Relaxed structures from a DFT study of these cases:
- a 2-atom Ni cluster on bare cubic TaN(100), distorted
- a single Ni adatom on bare cubic TaN(100), distorted
- a 3-atom Ni cluster on bare cubic TaN(100), distorted
- a 4-atom Ni cluster on bare cubic TaN(100), distorted
- a 5-atom Ni cluster on bare cubic TaN(100), distorted
- a 6-atom Ni cluster on bare cubic TaN(100), distorted

They can include metastable forms and reference structures, such as a clean host or a free molecule. Learned potentials proposed many of the starting structures, and made any amorphous part.

A slab (N48Ni4Ta48), relaxed in PBEsol with the first 32 atoms held:
100
Lattice="12.4087 0 0 0 12.4087 0 0 0 23.4" pbc="T T F"
N 0 0 2
N 3.102 0 2
N 6.204 0 2
N 9.307 0 2
Ta 1.551 1.551 2
Ta 4.653 1.551 2
Ta 7.755 1.551 2
Ta 10.858 1.551 2
N 0 3.102 2
N 3.102 3.102 2
N 6.204 3.102 2
N 9.307 3.102 2
Ta 1.551 4.653 2
Ta 4.653 4.653 2
Ta 7.755 4.653 2
Ta 10.858 4.653 2
N 0 6.204 2
N 3.102 6.204 2
N 6.204 6.204 2
N 9.307 6.204 2
Ta 1.551 7.755 2
Ta 4.653 7.755 2
Ta 7.755 7.755 2
Ta 10.858 7.755 2
N 0 9.306 2
N 3.102 9.306 2
N 6.204 9.306 2
N 9.307 9.306 2
Ta 1.551 10.858 2
Ta 4.653 10.858 2
Ta 7.755 10.858 2
Ta 10.858 10.858 2
Ta 9.108 0.003 4.075
N 4.611 1.403 4.117
N 10.829 1.401 4.108
N 1.569 1.737 4.125
N 7.766 1.721 4.127
Ta 3.272 3.123 4.137
Ta 9.475 3.104 4.147
N 1.578 4.492 4.128
N 7.778 4.482 4.128
N 4.653 4.828 4.108
N 10.843 4.826 4.108
Ta 2.966 6.214 4.146
N 4.667 7.586 4.106
N 10.851 7.593 4.106
N 1.561 7.928 4.12
N 7.749 7.936 4.131
Ta 3.266 9.285 4.141
N 1.567 10.687 4.111
N 7.757 10.694 4.109
N 4.6 11.021 4.107
N 10.826 11.017 4.086
Ta 0.067 0.014 4.201
Ta 2.939 0.008 4.157
Ta 6.276 0.016 4.199
Ta 6.093 3.092 4.202
Ta 12.298 3.103 4.201
Ta 0.114 6.204 4.205
Ta 6.334 6.204 4.212
Ta 9.168 6.219 4.15
Ta 6.069 9.329 4.19
Ta 9.453 9.299 4.153
Ta 12.283 9.311 4.182
N 9.322 0.067 6.159
Ta 1.482 1.486 6.229
Ta 4.741 1.472 6.236
Ta 1.456 4.721 6.218
Ta 4.726 4.657 6.196
Ta 7.668 4.718 6.216
Ta 10.935 4.665 6.199
Ta 1.464 7.684 6.206
Ta 4.716 7.732 6.195
Ta 7.672 7.66 6.225
Ta 10.93 7.735 6.207
Ta 1.484 10.942 6.215
Ta 4.728 10.939 6.222
Ta 7.658 1.462 6.319
Ta 10.949 1.526 6.285
N 3.124 3.096 6.337
N 9.319 3.091 6.335
N 3.12 9.314 6.338
Ta 7.654 10.9 6.278
Ta 10.958 10.883 6.26
N 3.087 6.198 6.428
N 9.299 6.192 6.441
N 9.315 9.283 6.42
N 3.087 0.009 6.452
N 6.222 3.099 6.543
N 0.048 9.299 6.506
N 6.202 9.294 6.496
N 0.045 3.117 6.559
N 6.164 6.196 6.678
N 12.381 6.204 6.695
N 0.063 0.009 6.913
N 6.109 12.403 7.01
Ni 9.313 10.354 8.072
Ni 7.521 12.281 8.284
Ni 11.121 12.295 8.254
Ni 9.334 12.034 9.598

A slab (N48Ni4Ta48, net moment 0.5 μB), relaxed in r2SCAN+rVV10 with the first 32 atoms held:
100
Lattice="12.4087 0 0 0 12.4087 0 0 0 23.4" pbc="T T F"
N 0 0 2
N 3.102 0 2
N 6.204 0 2
N 9.307 0 2
Ta 1.551 1.551 2
Ta 4.653 1.551 2
Ta 7.755 1.551 2
Ta 10.858 1.551 2
N 0 3.102 2
N 3.102 3.102 2
N 6.204 3.102 2
N 9.307 3.102 2
Ta 1.551 4.653 2
Ta 4.653 4.653 2
Ta 7.755 4.653 2
Ta 10.858 4.653 2
N 0 6.204 2
N 3.102 6.204 2
N 6.204 6.204 2
N 9.307 6.204 2
Ta 1.551 7.755 2
Ta 4.653 7.755 2
Ta 7.755 7.755 2
Ta 10.858 7.755 2
N 0 9.306 2
N 3.102 9.306 2
N 6.204 9.306 2
N 9.307 9.306 2
Ta 1.551 10.858 2
Ta 4.653 10.858 2
Ta 7.755 10.858 2
Ta 10.858 10.858 2
Ta 2.915 0.028 4.132
Ta 9.114 0.021 4.103
N 10.832 1.377 4.143
N 1.504 1.737 4.101
Ta 6.009 3.084 4.092
Ta 9.457 3.116 4.136
N 7.755 4.494 4.093
N 10.84 4.863 4.107
Ta 2.915 6.168 4.1
Ta 9.151 6.235 4.15
N 4.638 7.584 4.122
N 10.876 7.588 4.139
N 7.717 7.945 4.12
Ta 3.3 9.327 4.117
Ta 9.453 9.294 4.121
N 1.587 10.683 4.136
N 10.805 11.027 4.13
N 4.619 11.078 4.117
N 4.603 1.395 4.215
N 7.768 1.742 4.155
Ta 3.267 3.121 4.152
Ta 12.258 3.117 4.228
N 1.53 4.468 4.168
N 4.638 4.8 4.196
Ta 0.158 6.216 4.246
N 1.605 7.937 4.154
Ta 6.066 9.335 4.245
Ta 12.316 9.305 4.239
N 7.769 10.701 4.173
Ta 0.107 12.396 4.226
Ta 6.298 0.034 4.275
Ta 6.309 6.19 4.253
Ta 1.414 1.427 6.204
Ta 10.89 1.564 6.216
N 2.96 2.96 6.235
N 6.252 3.138 6.243
Ta 10.913 4.593 6.196
Ta 7.746 4.794 6.227
N 3.18 6.293 6.214
Ta 7.757 7.762 6.213
Ta 10.918 7.782 6.218
Ta 4.747 7.896 6.232
Ta 4.733 10.847 6.214
Ta 10.955 10.761 6.214
Ta 1.461 10.855 6.225
Ta 7.614 1.471 6.281
Ta 1.386 4.604 6.328
Ta 1.438 7.66 6.298
Ta 7.67 10.955 6.253
N 9.291 0.011 6.388
Ta 4.683 1.425 6.371
N 9.297 3.095 6.376
N 3.117 9.327 6.385
N 9.316 9.332 6.423
N 3.06 12.377 6.432
Ta 4.882 4.878 6.527
N 9.341 6.244 6.454
N 12.399 3.047 6.642
N 12.294 6.19 6.611
N 6.277 6.384 6.628
N 6.289 9.359 6.645
N 0.052 9.266 6.687
N 12.307 12.349 6.668
N 6.16 12.361 6.746
Ni 3.43 3.419 7.949
Ni 5.853 3.051 8.033
Ni 2.899 5.855 7.976
Ni 4.818 4.924 8.996

A slab (N48Ni4Ta48), relaxed in RPBE with the first 32 atoms held:
100
Lattice="12.4087 0 0 0 12.4087 0 0 0 23.4" pbc="T T F"
N 0 0 2
N 3.102 0 2
N 6.204 0 2
N 9.307 0 2
Ta 1.551 1.551 2
Ta 4.653 1.551 2
Ta 7.755 1.551 2
Ta 10.858 1.551 2
N 0 3.102 2
N 3.102 3.102 2
N 6.204 3.102 2
N 9.307 3.102 2
Ta 1.551 4.653 2
Ta 4.653 4.653 2
Ta 7.755 4.653 2
Ta 10.858 4.653 2
N 0 6.204 2
N 3.102 6.204 2
N 6.204 6.204 2
N 9.307 6.204 2
Ta 1.551 7.755 2
Ta 4.653 7.755 2
Ta 7.755 7.755 2
Ta 10.858 7.755 2
N 0 9.306 2
N 3.102 9.306 2
N 6.204 9.306 2
N 9.307 9.306 2
Ta 1.551 10.858 2
Ta 4.653 10.858 2
Ta 7.755 10.858 2
Ta 10.858 10.858 2
Ta 6.053 3.073 4.122
N 7.744 4.485 4.141
Ta 2.942 6.173 4.143
Ta 2.935 0.014 4.196
N 4.614 1.399 4.244
N 10.843 1.392 4.168
N 1.532 1.722 4.161
N 7.779 1.693 4.204
Ta 3.258 3.108 4.171
Ta 9.436 3.106 4.199
N 1.543 4.486 4.201
N 4.652 4.776 4.246
N 10.85 4.829 4.151
Ta 9.165 6.204 4.203
N 4.639 7.58 4.172
N 10.839 7.609 4.167
N 1.596 7.904 4.184
N 7.744 7.914 4.173
Ta 3.265 9.309 4.182
Ta 9.423 9.327 4.167
N 1.575 10.694 4.152
N 7.733 10.715 4.191
N 4.632 11.038 4.166
N 10.861 11.003 4.189
Ta 9.17 12.394 4.165
Ta 6.287 0.024 4.325
Ta 12.3 3.112 4.281
Ta 0.13 6.209 4.263
Ta 6.303 6.182 4.3
Ta 6.076 9.306 4.287
Ta 12.331 9.298 4.283
Ta 0.111 12.404 4.266
Ta 1.445 1.492 6.32
Ta 10.91 1.585 6.302
N 3.034 3.026 6.322
N 6.222 3.128 6.323
Ta 10.904 4.612 6.289
Ta 7.764 4.756 6.322
N 3.114 6.257 6.307
Ta 4.723 7.844 6.338
Ta 7.736 7.755 6.307
Ta 10.937 7.822 6.307
Ta 1.464 10.822 6.31
Ta 4.724 10.846 6.315
Ta 10.954 10.785 6.333
Ta 7.685 10.918 6.332
Ta 7.643 1.459 6.388
Ta 1.414 4.613 6.413
Ta 1.452 7.78 6.367
N 9.309 0.001 6.502
Ta 4.706 1.424 6.458
N 9.292 3.089 6.487
N 3.107 9.317 6.525
N 9.311 9.326 6.528
N 3.065 12.382 6.527
N 9.345 6.242 6.551
Ta 4.819 4.82 6.688
N 12.343 6.216 6.674
N 6.264 6.317 6.707
N 12.393 3.074 6.79
N 6.259 9.332 6.769
N 12.35 12.374 6.765
N 0.01 9.306 6.931
N 6.181 12.341 6.867
Ni 5.948 2.998 8.185
Ni 3.403 3.313 8.152
Ni 2.954 5.877 8.151
Ni 4.849 4.861 9.208

A slab (N48Ni4Ta48, net moment 0.5 μB), relaxed in r2SCAN+rVV10 with the first 32 atoms held:
100
Lattice="12.4087 0 0 0 12.4087 0 0 0 23.4" pbc="T T F"
N 0 0 2
N 3.102 0 2
N 6.204 0 2
N 9.307 0 2
Ta 1.551 1.551 2
Ta 4.653 1.551 2
Ta 7.755 1.551 2
Ta 10.858 1.551 2
N 0 3.102 2
N 3.102 3.102 2
N 6.204 3.102 2
N 9.307 3.102 2
Ta 1.551 4.653 2
Ta 4.653 4.653 2
Ta 7.755 4.653 2
Ta 10.858 4.653 2
N 0 6.204 2
N 3.102 6.204 2
N 6.204 6.204 2
N 9.307 6.204 2
Ta 1.551 7.755 2
Ta 4.653 7.755 2
Ta 7.755 7.755 2
Ta 10.858 7.755 2
N 0 9.306 2
N 3.102 9.306 2
N 6.204 9.306 2
N 9.307 9.306 2
Ta 1.551 10.858 2
Ta 4.653 10.858 2
Ta 7.755 10.858 2
Ta 10.858 10.858 2
Ta 2.896 0.02 4.123
Ta 9.079 0.019 4.061
N 4.584 1.405 4.133
N 10.813 1.409 4.102
N 7.75 1.734 4.147
N 1.562 1.76 4.138
Ta 3.284 3.14 4.141
N 4.634 4.859 4.106
N 10.824 4.851 4.106
Ta 2.933 6.226 4.13
Ta 9.127 6.217 4.114
N 4.65 7.571 4.13
N 10.826 7.579 4.13
N 1.554 7.952 4.12
N 7.754 7.957 4.146
Ta 3.283 9.283 4.149
N 1.566 10.682 4.131
N 7.751 10.697 4.118
N 4.571 11.032 4.101
N 10.804 11.034 4.089
Ta 0.048 0.02 4.232
Ta 6.257 0.022 4.242
Ta 6.079 3.103 4.238
Ta 9.479 3.114 4.158
Ta 12.287 3.117 4.236
N 1.576 4.494 4.163
N 7.77 4.478 4.176
Ta 0.108 6.211 4.232
Ta 6.327 6.207 4.248
Ta 6.051 9.328 4.21
Ta 9.474 9.306 4.163
Ta 12.266 9.315 4.21
N 9.311 0.063 6.148
Ta 4.726 4.616 6.203
Ta 10.938 4.615 6.204
Ta 1.432 4.724 6.242
Ta 7.622 7.636 6.238
Ta 1.435 7.673 6.21
Ta 4.719 7.734 6.214
Ta 10.945 7.773 6.225
Ta 4.75 10.948 6.239
Ta 1.44 10.951 6.243
Ta 1.443 1.469 6.257
Ta 4.755 1.457 6.263
Ta 10.958 1.498 6.323
N 3.113 3.091 6.337
N 9.313 3.083 6.338
Ta 7.636 4.726 6.253
N 3.116 9.316 6.322
Ta 7.638 10.923 6.314
Ta 10.965 10.916 6.293
N 3.076 0.005 6.415
Ta 7.629 1.427 6.373
N 3.072 6.198 6.409
N 9.28 6.197 6.389
N 9.304 9.3 6.392
N 6.209 9.294 6.536
N 0.052 3.107 6.626
N 6.234 3.086 6.605
N 0.058 9.308 6.566
N 12.34 6.201 6.732
N 6.121 6.181 6.753
N 0.088 0.012 7.053
N 6.066 12.393 7.123
Ni 9.309 10.357 8.098
Ni 7.504 12.266 8.349
Ni 11.096 12.301 8.324
Ni 9.315 12.005 9.662

A slab (N48Ni4Ta48), relaxed in RPBE with the first 32 atoms held:
100
Lattice="12.4087 0 0 0 12.4087 0 0 0 23.4" pbc="T T F"
N 0 0 2
N 3.102 0 2
N 6.204 0 2
N 9.307 0 2
Ta 1.551 1.551 2
Ta 4.653 1.551 2
Ta 7.755 1.551 2
Ta 10.858 1.551 2
N 0 3.102 2
N 3.102 3.102 2
N 6.204 3.102 2
N 9.307 3.102 2
Ta 1.551 4.653 2
Ta 4.653 4.653 2
Ta 7.755 4.653 2
Ta 10.858 4.653 2
N 0 6.204 2
N 3.102 6.204 2
N 6.204 6.204 2
N 9.307 6.204 2
Ta 1.551 7.755 2
Ta 4.653 7.755 2
Ta 7.755 7.755 2
Ta 10.858 7.755 2
N 0 9.306 2
N 3.102 9.306 2
N 6.204 9.306 2
N 9.307 9.306 2
Ta 1.551 10.858 2
Ta 4.653 10.858 2
Ta 7.755 10.858 2
Ta 10.858 10.858 2
Ta 9.133 0.013 4.116
N 4.649 4.816 4.148
N 10.83 4.804 4.146
N 10.826 11.011 4.135
Ta 2.957 0.008 4.207
N 4.609 1.427 4.165
N 10.827 1.411 4.154
N 1.574 1.724 4.197
N 7.758 1.707 4.184
Ta 3.252 3.132 4.186
Ta 9.462 3.097 4.207
N 1.562 4.505 4.186
N 7.778 4.494 4.19
Ta 2.972 6.209 4.213
Ta 9.169 6.221 4.207
N 4.655 7.601 4.15
N 10.841 7.613 4.15
N 1.551 7.912 4.183
N 7.761 7.93 4.204
Ta 3.248 9.28 4.189
Ta 9.452 9.304 4.199
Ta 12.29 9.315 4.247
N 1.568 10.703 4.176
N 7.76 10.716 4.175
N 4.602 10.999 4.152
Ta 0.051 0.017 4.286
Ta 6.258 0.017 4.294
Ta 6.1 3.098 4.268
Ta 12.301 3.099 4.256
Ta 0.081 6.203 4.276
Ta 6.304 6.207 4.272
Ta 6.084 9.325 4.251
N 9.31 0.052 6.247
Ta 4.745 1.466 6.35
Ta 1.448 4.737 6.338
Ta 4.742 4.705 6.308
Ta 7.652 4.731 6.335
Ta 10.952 4.715 6.309
Ta 1.453 7.668 6.327
Ta 4.737 7.68 6.306
Ta 10.958 7.684 6.325
Ta 1.455 10.959 6.338
Ta 4.743 10.952 6.337
Ta 1.46 1.474 6.351
Ta 10.972 1.473 6.423
N 3.114 3.096 6.408
N 9.316 3.086 6.395
Ta 7.645 7.649 6.353
N 3.116 9.314 6.397
Ta 7.656 10.918 6.412
Ta 10.957 10.915 6.393
Ta 7.635 1.435 6.451
N 9.313 9.291 6.478
N 3.082 0.007 6.562
N 3.088 6.198 6.563
N 9.295 6.196 6.562
N 0.044 9.294 6.633
N 6.19 9.291 6.615
N 0.027 3.119 6.682
N 6.217 3.103 6.669
N 6.176 6.191 7.001
N 12.405 6.201 7.013
N 0.088 0.009 7.206
N 6.085 0.002 7.245
Ni 9.305 10.271 8.255
Ni 7.514 12.249 8.525
Ni 11.1 12.263 8.511
Ni 9.317 11.883 9.927

A slab (N48Ni5Ta48), relaxed in PBEsol with the first 32 atoms held:
101
Lattice="12.4087 0 0 0 12.4087 0 0 0 23.4" pbc="T T F"
N 0 0 2
N 3.102 0 2
N 6.204 0 2
N 9.307 0 2
Ta 1.551 1.551 2
Ta 4.653 1.551 2
Ta 7.755 1.551 2
Ta 10.858 1.551 2
N 0 3.102 2
N 3.102 3.102 2
N 6.204 3.102 2
N 9.307 3.102 2
Ta 1.551 4.653 2
Ta 4.653 4.653 2
Ta 7.755 4.653 2
Ta 10.858 4.653 2
N 0 6.204 2
N 3.102 6.204 2
N 6.204 6.204 2
N 9.307 6.204 2
Ta 1.551 7.755 2
Ta 4.653 7.755 2
Ta 7.755 7.755 2
Ta 10.858 7.755 2
N 0 9.306 2
N 3.102 9.306 2
N 6.204 9.306 2
N 9.307 9.306 2
Ta 1.551 10.858 2
Ta 4.653 10.858 2
Ta 7.755 10.858 2
Ta 10.858 10.858 2
Ta 0.151 0.002 4.135
N 4.675 1.394 4.12
N 10.868 1.379 4.111
N 1.536 1.716 4.115
N 7.732 1.711 4.112
N 1.545 4.489 4.115
N 7.768 4.502 4.148
N 4.636 4.822 4.117
N 10.841 4.815 4.125
Ta 6.352 6.189 4.15
Ta 9.157 6.219 4.112
N 10.867 7.606 4.125
N 1.519 7.915 4.108
N 7.713 7.917 4.075
Ta 6.006 9.316 4.076
N 1.553 10.695 4.103
N 7.723 10.698 4.146
N 10.861 11.031 4.112
Ta 2.987 0.003 4.176
Ta 3.215 3.097 4.185
Ta 6.072 3.122 4.162
Ta 9.406 3.106 4.209
Ta 12.267 3.105 4.166
Ta 0.134 6.196 4.151
Ta 2.972 6.213 4.182
N 4.663 7.58 4.164
Ta 3.222 9.29 4.198
Ta 9.396 9.319 4.161
Ta 12.257 9.311 4.175
N 4.65 11.023 4.178
Ta 6.364 12.394 4.167
Ta 9.167 12.402 4.173
Ta 1.599 1.57 6.204
Ta 4.578 1.643 6.222
Ta 7.84 1.594 6.216
Ta 10.829 1.597 6.2
Ta 1.591 4.631 6.203
Ta 4.565 4.578 6.213
Ta 10.856 4.561 6.234
Ta 1.581 7.748 6.2
Ta 7.855 7.838 6.245
N 6.197 9.307 6.17
Ta 1.563 10.848 6.192
Ta 10.83 10.807 6.221
N 6.197 0.142 6.3
Ta 7.779 4.557 6.299
N 6.141 6.133 6.335
N 9.406 6.143 6.274
Ta 4.536 7.787 6.321
Ta 10.795 7.873 6.285
Ta 4.501 10.757 6.339
Ta 7.935 10.775 6.345
N 0.005 0.003 6.408
N 0.008 6.199 6.394
N 3.1 0.001 6.506
N 9.353 0.013 6.487
N 0.027 3.078 6.504
N 6.184 3.102 6.498
N 3.086 6.185 6.548
N 0.004 9.307 6.495
N 9.345 3.095 6.631
N 3.005 9.294 6.607
N 3.042 3.1 6.675
N 9.393 9.349 6.921
Ni 6.249 11.721 7.932
Ni 8.948 6.374 8.014
Ni 6.563 6.885 8.038
Ni 6.129 9.304 7.989
Ni 8.416 8.694 8.432

A slab (N48Ni5Ta48), relaxed in PBEsol with the first 32 atoms held:
101
Lattice="12.4087 0 0 0 12.4087 0 0 0 23.4" pbc="T T F"
N 0 0 2
N 3.102 0 2
N 6.204 0 2
N 9.307 0 2
Ta 1.551 1.551 2
Ta 4.653 1.551 2
Ta 7.755 1.551 2
Ta 10.858 1.551 2
N 0 3.102 2
N 3.102 3.102 2
N 6.204 3.102 2
N 9.307 3.102 2
Ta 1.551 4.653 2
Ta 4.653 4.653 2
Ta 7.755 4.653 2
Ta 10.858 4.653 2
N 0 6.204 2
N 3.102 6.204 2
N 6.204 6.204 2
N 9.307 6.204 2
Ta 1.551 7.755 2
Ta 4.653 7.755 2
Ta 7.755 7.755 2
Ta 10.858 7.755 2
N 0 9.306 2
N 3.102 9.306 2
N 6.204 9.306 2
N 9.307 9.306 2
Ta 1.551 10.858 2
Ta 4.653 10.858 2
Ta 7.755 10.858 2
Ta 10.858 10.858 2
N 4.671 1.387 4.128
N 10.845 1.384 4.148
N 1.552 1.727 4.112
N 7.754 1.714 4.121
Ta 6.057 3.111 4.128
Ta 9.471 3.097 4.11
N 1.553 4.479 4.108
N 7.762 4.493 4.138
N 4.659 4.826 4.111
N 10.834 4.821 4.127
N 4.643 7.59 4.115
N 10.848 7.587 4.107
N 1.559 7.911 4.123
N 7.754 7.931 4.107
N 1.556 10.708 4.112
N 4.648 11.031 4.115
N 10.858 11.021 4.124
Ta 6.364 12.393 4.112
Ta 9.15 12.392 4.106
Ta 0.12 0.016 4.19
Ta 2.968 0.017 4.171
Ta 3.247 3.102 4.183
Ta 12.273 3.099 4.2
Ta 0.121 6.195 4.18
Ta 2.957 6.199 4.158
Ta 6.338 6.204 4.198
Ta 9.147 6.209 4.153
Ta 3.24 9.311 4.158
Ta 6.08 9.32 4.203
Ta 9.437 9.313 4.165
Ta 12.287 9.306 4.189
N 7.759 10.688 4.168
Ta 1.53 1.558 6.203
Ta 10.958 4.617 6.239
Ta 1.529 4.653 6.201
Ta 4.602 4.654 6.22
Ta 7.706 7.745 6.196
Ta 1.506 7.751 6.218
Ta 4.693 7.782 6.206
Ta 10.902 7.8 6.2
Ta 1.519 10.848 6.204
Ta 4.639 10.771 6.219
Ta 10.94 10.777 6.227
N 9.408 12.339 6.234
Ta 7.749 1.545 6.273
Ta 4.599 1.596 6.278
Ta 10.949 1.595 6.308
N 6.151 3.168 6.336
N 9.337 3.183 6.27
Ta 7.705 4.745 6.276
Ta 7.719 10.817 6.33
N 6.095 12.355 6.281
N 9.32 6.224 6.418
N 3.071 3.122 6.522
N 3.078 6.231 6.477
N 6.155 6.223 6.548
N 3.078 9.274 6.495
N 9.314 9.293 6.466
N 0.008 12.4 6.529
N 3.082 12.389 6.461
N 0.055 3.114 6.604
N -0.001 6.213 6.558
N 0.043 9.28 6.62
N 6.202 9.295 6.588
Ni 9.002 0.246 8.006
Ni 6.53 0.28 8.048
Ni 9.064 2.748 8.046
Ni 6.553 2.763 8.094
Ni 7.825 1.494 9.561

A slab (N48Ni5Ta48), relaxed in PBEsol with the first 32 atoms held:
101
Lattice="12.4087 0 0 0 12.4087 0 0 0 23.4" pbc="T T F"
N 0 0 2
N 3.102 0 2
N 6.204 0 2
N 9.307 0 2
Ta 1.551 1.551 2
Ta 4.653 1.551 2
Ta 7.755 1.551 2
Ta 10.858 1.551 2
N 0 3.102 2
N 3.102 3.102 2
N 6.204 3.102 2
N 9.307 3.102 2
Ta 1.551 4.653 2
Ta 4.653 4.653 2
Ta 7.755 4.653 2
Ta 10.858 4.653 2
N 0 6.204 2
N 3.102 6.204 2
N 6.204 6.204 2
N 9.307 6.204 2
Ta 1.551 7.755 2
Ta 4.653 7.755 2
Ta 7.755 7.755 2
Ta 10.858 7.755 2
N 0 9.306 2
N 3.102 9.306 2
N 6.204 9.306 2
N 9.307 9.306 2
Ta 1.551 10.858 2
Ta 4.653 10.858 2
Ta 7.755 10.858 2
Ta 10.858 10.858 2
N 4.603 1.386 4.124
N 10.871 1.379 4.119
N 1.548 1.713 4.138
N 7.755 1.729 4.111
Ta 3.236 3.118 4.126
Ta 12.267 3.111 4.108
N 7.758 4.463 4.107
N 4.648 4.82 4.113
N 10.868 4.82 4.135
Ta 0.167 6.21 4.115
Ta 2.942 6.228 4.118
N 4.68 7.581 4.118
N 10.836 7.587 4.113
N 7.754 7.904 4.114
N 1.564 10.664 4.101
N 7.758 10.716 4.122
N 4.621 11.025 4.107
N 10.833 11.022 4.121
Ta 2.916 12.404 4.135
Ta 6.306 0.023 4.187
Ta 9.161 0.014 4.154
Ta 6.067 3.093 4.2
Ta 9.451 3.097 4.189
N 1.55 4.52 4.208
Ta 6.338 6.186 4.188
Ta 9.164 6.187 4.163
N 1.549 7.923 4.152
Ta 3.24 9.276 4.154
Ta 6.081 9.308 4.197
Ta 9.437 9.306 4.153
Ta 12.276 9.298 4.209
Ta 0.119 12.393 4.187
Ta 7.73 1.536 6.205
Ta 4.758 1.588 6.242
Ta 10.778 1.595 6.236
Ta 4.808 4.611 6.23
Ta 7.752 4.637 6.197
N 3.246 6.202 6.227
N 12.315 6.238 6.24
Ta 4.731 7.828 6.228
Ta 7.705 7.783 6.206
Ta 10.847 7.839 6.222
Ta 4.719 10.816 6.194
Ta 10.884 10.826 6.216
Ta 1.475 10.868 6.184
Ta 7.681 10.851 6.214
Ta 1.449 1.41 6.291
N 3.221 3.099 6.291
N 12.373 3.07 6.26
Ta 10.774 4.611 6.291
Ta 1.421 7.884 6.321
N 3.106 9.338 6.407
N 3.104 12.37 6.357
N 9.25 3.084 6.534
Ta 1.654 4.643 6.525
N 6.238 6.22 6.547
N 9.282 6.238 6.45
N 9.276 9.342 6.488
N 9.278 12.379 6.47
N 12.329 12.399 6.528
N 6.272 3.082 6.629
N 6.234 9.322 6.649
N 12.376 9.351 6.646
N 6.194 12.402 6.584
Ni 2.605 2.816 8.009
Ni 0.169 5.954 8.038
Ni 2.635 6.447 7.96
Ni 0.133 3.349 8.063
Ni 1.78 4.652 9.107

A slab (N48Ni5Ta48), relaxed in PBEsol with the first 32 atoms held:
101
Lattice="12.4087 0 0 0 12.4087 0 0 0 23.4" pbc="T T F"
N 0 0 2
N 3.102 0 2
N 6.204 0 2
N 9.307 0 2
Ta 1.551 1.551 2
Ta 4.653 1.551 2
Ta 7.755 1.551 2
Ta 10.858 1.551 2
N 0 3.102 2
N 3.102 3.102 2
N 6.204 3.102 2
N 9.307 3.102 2
Ta 1.551 4.653 2
Ta 4.653 4.653 2
Ta 7.755 4.653 2
Ta 10.858 4.653 2
N 0 6.204 2
N 3.102 6.204 2
N 6.204 6.204 2
N 9.307 6.204 2
Ta 1.551 7.755 2
Ta 4.653 7.755 2
Ta 7.755 7.755 2
Ta 10.858 7.755 2
N 0 9.306 2
N 3.102 9.306 2
N 6.204 9.306 2
N 9.307 9.306 2
Ta 1.551 10.858 2
Ta 4.653 10.858 2
Ta 7.755 10.858 2
Ta 10.858 10.858 2
N 4.658 1.377 4.109
N 10.823 1.384 4.122
N 1.556 1.726 4.106
N 7.763 1.718 4.135
Ta 6.056 3.096 4.133
Ta 9.472 3.113 4.112
N 1.547 4.465 4.112
N 7.749 4.507 4.123
N 4.675 4.822 4.118
N 10.848 4.824 4.147
Ta 6.358 6.244 4.096
Ta 9.153 6.238 4.098
N 4.623 7.583 4.125
N 10.871 7.589 4.127
N 1.568 7.907 4.111
Ta 3.247 9.307 4.142
N 1.56 10.702 4.125
N 7.757 10.678 4.111
N 4.647 11.023 4.121
N 10.839 11.026 4.111
Ta 9.138 12.403 4.146
Ta 0.113 0.011 4.188
Ta 2.954 0.003 4.152
Ta 6.336 0.001 4.212
Ta 3.249 3.103 4.186
Ta 12.272 3.103 4.204
Ta 0.123 6.185 4.199
Ta 2.957 6.18 4.163
N 7.767 7.931 4.196
Ta 6.086 9.286 4.224
Ta 9.442 9.294 4.159
Ta 12.292 9.308 4.198
Ta 1.522 1.539 6.199
Ta 4.614 1.546 6.213
Ta 10.96 1.57 6.228
Ta 1.514 4.636 6.199
N 9.399 6.265 6.21
Ta 1.494 7.753 6.2
Ta 10.947 7.833 6.233
Ta 4.698 7.852 6.236
Ta 4.71 10.828 6.21
Ta 10.93 10.813 6.202
Ta 1.49 10.852 6.217
Ta 7.699 10.893 6.201
Ta 7.695 1.471 6.266
N 9.343 3.015 6.279
Ta 4.585 4.591 6.271
Ta 10.964 4.601 6.306
Ta 7.736 4.682 6.272
N 6.104 6.238 6.258
N 6.148 3.034 6.358
N 3.08 6.22 6.426
Ta 7.692 7.832 6.36
N 9.318 9.325 6.44
N 9.319 12.393 6.41
N 3.068 3.074 6.518
N 0 6.202 6.543
N 3.091 9.325 6.452
N 3.077 12.372 6.457
N 0.053 3.076 6.619
N 0.048 9.324 6.647
N 6.22 9.346 6.631
N 0.002 12.395 6.586
N 6.151 12.402 6.574
Ni 9.052 3.528 8.036
Ni 6.513 6.011 8.044
Ni 8.988 6.037 7.988
Ni 6.535 3.525 8.099
Ni 7.821 4.793 9.546
